Relaxed structures: Pm-3m SrMg(111) on P63/mmc Ta3AlC2(0001)

1 cell of SrMg(111) on 4 of Ta3AlC2(0001), with [1-10] along [11-20]; the film is strained by +4.3% and +4.3% in the plane and −1.1% along its normal. The learned potential PET-MAD placed the film on the substrate, for up to three pairs of terminations. DFT then relaxed up to 6 Å on each side of the interface, with the rest of the substrate held and the rest of the film rigid, and the same atoms of each slab alone.

The interface (8 Al, 16 C, 5 Mg, 5 Sr and 24 Ta atoms), relaxed in r2SCAN+rVV10:
58
Lattice="6.1626 0 0 -3.0813 5.337 0 0 0 43.2" pbc="T T F"
Al 1.541 2.662 6.894
Al 4.622 2.662 6.894
Al 0 5.331 6.894
Al 3.081 5.331 6.894
Ta -0.003 1.78 9.089
Ta 3.078 1.78 9.089
Ta -1.544 4.449 9.089
Ta 1.537 4.449 9.089
C 1.539 0.889 10.334
C 4.62 0.889 10.334
C -0.002 3.558 10.334
C 3.08 3.558 10.334
Ta 0 0 11.645
Ta 3.081 0 11.645
Ta -1.541 2.669 11.645
Ta 1.541 2.669 11.645
C 0 1.779 12.952
C 3.081 1.779 12.952
C -1.541 4.447 12.952
C 1.541 4.447 12.952
Ta 1.541 0.89 14.22
Ta 4.622 0.89 14.22
Ta 0 3.558 14.22
Ta 3.081 3.558 14.22
Al 0 0 16.433
Al 3.081 0 16.433
Al -1.541 2.669 16.433
Al 1.541 2.669 16.433
Ta 1.541 0.89 18.647
Ta 4.622 0.89 18.647
Ta 0 3.558 18.647
Ta 3.081 3.558 18.647
C -0.01 1.784 19.906
C 3.072 1.784 19.906
C -1.55 4.453 19.909
C 1.531 4.453 19.906
Ta 3.07 0.006 21.225
Ta 6.151 0.007 21.224
Ta 1.528 2.676 21.234
Ta 4.611 2.675 21.225
C 1.529 0.899 22.547
C 4.612 0.895 22.522
C -0.007 3.562 22.545
C 3.067 3.562 22.546
Ta -1.558 4.457 23.721
Ta -0.038 1.78 23.778
Ta 3.081 1.778 23.776
Ta 1.521 4.478 23.777
Mg 1.528 2.671 26.102
Mg 4.604 0.889 26.345
Sr -1.553 4.439 26.929
Sr 1.531 2.632 29.437
Mg -1.552 4.41 30.636
Sr 4.63 0.838 31.684
Mg 1.554 2.616 32.906
Sr -1.524 4.397 34.103
Mg 4.641 0.84 35.183
Sr 1.554 2.619 36.38

The strained slab of Pm-3m SrMg(111) alone (5 Mg and 5 Sr atoms), relaxed in r2SCAN+rVV10:
10
Lattice="6.1626 0 0 -3.0813 5.337 0 0 0 24" pbc="T T F"
Mg 1.539 2.601 6.933
Sr -1.541 4.379 7.727
Mg 4.617 0.823 8.622
Sr 1.544 2.598 10.171
Mg -1.534 4.376 11.293
Sr 4.626 0.818 12.437
Mg 1.55 2.595 13.658
Sr -1.527 4.377 14.855
Mg 4.638 0.82 15.935
Sr 1.551 2.599 17.132

The interface (8 Al, 16 C, 5 Mg, 5 Sr and 24 Ta atoms), relaxed in r2SCAN+rVV10:
58
Lattice="6.1626 0 0 -3.0813 5.337 0 0 0 43.2" pbc="T T F"
Al 1.541 2.662 7.081
Al 4.622 2.662 7.081
Al 0 5.331 7.081
Al 3.081 5.331 7.081
Ta -0.003 1.78 9.277
Ta 3.078 1.78 9.277
Ta -1.544 4.449 9.277
Ta 1.537 4.449 9.277
C 1.539 0.889 10.521
C 4.62 0.889 10.521
C -0.002 3.558 10.521
C 3.08 3.558 10.521
Ta 0 0 11.832
Ta 3.081 0 11.832
Ta -1.541 2.669 11.832
Ta 1.541 2.669 11.832
C 0 1.779 13.139
C 3.081 1.779 13.139
C -1.541 4.447 13.139
C 1.541 4.447 13.139
Ta 1.541 0.89 14.407
Ta 4.622 0.89 14.407
Ta 0 3.558 14.407
Ta 3.081 3.558 14.407
Al 0 0 16.62
Al 3.081 0 16.62
Al -1.541 2.669 16.62
Al 1.541 2.669 16.62
Ta 1.541 0.89 18.834
Ta 4.622 0.89 18.834
Ta 0 3.558 18.834
Ta 3.081 3.558 18.834
C -0.01 1.785 20.098
C 3.071 1.787 20.095
C -1.552 4.453 20.095
C 1.533 4.452 20.094
Ta 3.069 0.007 21.415
Ta 1.536 2.68 21.415
Ta 4.602 2.68 21.41
Ta 3.069 5.335 21.414
C 1.549 0.885 22.73
C 4.59 0.887 22.729
C -0.013 3.588 22.729
C 3.071 3.564 22.732
Ta -0.018 1.79 23.847
Ta 3.059 1.809 23.984
Ta -1.577 4.453 23.984
Ta 1.536 4.45 23.984
Mg 3.055 0.015 26.482
Sr -0.025 1.792 26.681
Sr 3.051 3.574 27.961
Mg -0.072 1.815 29.829
Sr 3.037 0.021 30.421
Mg 3.092 3.547 31.897
Sr 0.011 1.767 33.025
Mg 0.02 5.33 34.495
Sr 3.096 3.552 35.452
Mg 0.012 1.775 36.314

The strained slab of Pm-3m SrMg(111) alone (5 Mg and 5 Sr atoms), relaxed in r2SCAN+rVV10:
10
Lattice="6.1626 0 0 -3.0813 5.337 0 0 0 24" pbc="T T F"
Sr -0.018 1.775 6.811
Mg -0.008 5.327 8.093
Sr 3.064 3.554 9.178
Mg -0.023 1.779 10.289
Sr 3.056 0.001 11.625
Mg 3.062 3.557 12.726
Sr -0.019 1.777 13.854
Mg 3.071 0.003 15.324
Sr 3.066 3.562 16.28
Mg -0.018 1.784 17.143

The interface (8 Al, 16 C, 5 Mg, 5 Sr and 24 Ta atoms), relaxed in r2SCAN+rVV10:
58
Lattice="6.1626 0 0 -3.0813 5.337 0 0 0 43.2" pbc="T T F"
Ta 1.545 0.895 6.915
Ta 4.626 0.895 6.915
Ta 0.004 3.563 6.915
Ta 3.085 3.563 6.915
C 0.005 1.783 8.155
C 3.086 1.783 8.155
C -1.536 4.451 8.155
C 1.545 4.451 8.155
Ta 0.006 0.003 9.46
Ta 3.087 0.003 9.46
Ta -1.535 2.672 9.46
Ta 1.547 2.672 9.46
C 1.544 0.89 10.783
C 4.625 0.89 10.783
C 0.003 3.558 10.783
C 3.084 3.558 10.783
Ta 0 1.779 12.043
Ta 3.081 1.779 12.043
Ta -1.541 4.447 12.043
Ta 1.541 4.447 12.043
Al 0 0 14.256
Al 3.081 0 14.256
Al -1.541 2.669 14.256
Al 1.541 2.669 14.256
Ta 0 1.779 16.47
Ta 3.081 1.779 16.47
Ta -1.541 4.447 16.47
Ta 1.541 4.447 16.47
C 1.541 0.89 17.737
C 4.622 0.89 17.737
C 0 3.558 17.737
C 3.081 3.558 17.737
Ta 0 0 19.033
Ta -1.538 2.67 19.049
Ta 1.538 2.67 19.049
Ta 0 5.334 19.048
C 3.081 1.78 20.344
C 0 1.786 20.358
C -1.534 4.444 20.359
C 1.534 4.444 20.358
Ta 1.544 0.89 21.598
Ta 4.619 0.89 21.594
Ta 3.082 3.557 21.598
Ta 0.002 3.555 21.669
Al 6.149 0.021 23.765
Al 3.078 0.102 23.862
Al 1.658 2.607 23.866
Al 4.513 2.615 23.861
Mg 0.017 3.519 25.991
Mg 3.1 1.729 26.395
Sr 3.105 5.27 26.936
Sr 0.006 3.491 29.378
Mg 3.089 5.267 30.592
Sr 3.114 1.694 31.632
Mg 0.038 3.472 32.853
Sr 3.123 5.254 34.05
Mg 3.125 1.696 35.13
Sr 0.038 3.475 36.327

The slab of P63/mmc Ta3AlC2(0001) alone (8 Al, 16 C and 24 Ta atoms), relaxed in r2SCAN+rVV10:
48
Lattice="6.1626 0 0 -3.0813 5.337 0 0 0 30.24" pbc="T T F"
Ta 1.545 0.895 6.685
Ta 4.626 0.895 6.685
Ta 0.004 3.563 6.685
Ta 3.085 3.563 6.685
C 0.005 1.783 7.925
C 3.086 1.783 7.925
C -1.536 4.451 7.925
C 1.545 4.451 7.925
Ta 0.006 0.003 9.23
Ta 3.087 0.003 9.23
Ta -1.535 2.672 9.23
Ta 1.547 2.672 9.23
C 1.544 0.89 10.553
C 4.625 0.89 10.553
C 0.003 3.558 10.553
C 3.084 3.558 10.553
Ta 0 1.779 11.813
Ta 3.081 1.779 11.813
Ta -1.541 4.447 11.813
Ta 1.541 4.447 11.813
Al 0 0 14.026
Al 3.081 0 14.026
Al -1.541 2.669 14.026
Al 1.541 2.669 14.026
Ta 0 1.779 16.239
Ta 3.081 1.779 16.239
Ta -1.541 4.447 16.239
Ta 1.541 4.447 16.239
C 1.541 0.89 17.507
C 4.622 0.89 17.507
C 0 3.558 17.507
C 3.081 3.558 17.507
Ta 3.08 0.001 18.807
Ta 6.161 0.001 18.807
Ta 1.539 2.669 18.807
Ta 4.621 2.669 18.807
C -0.001 1.779 20.124
C 3.081 1.779 20.124
C -1.541 4.448 20.124
C 1.54 4.448 20.124
Ta 1.538 0.891 21.39
Ta 4.619 0.891 21.39
Ta -0.003 3.559 21.39
Ta 3.079 3.559 21.39
Al 3.079 0 23.604
Al 6.161 0 23.604
Al 1.539 2.669 23.604
Al 4.62 2.669 23.604
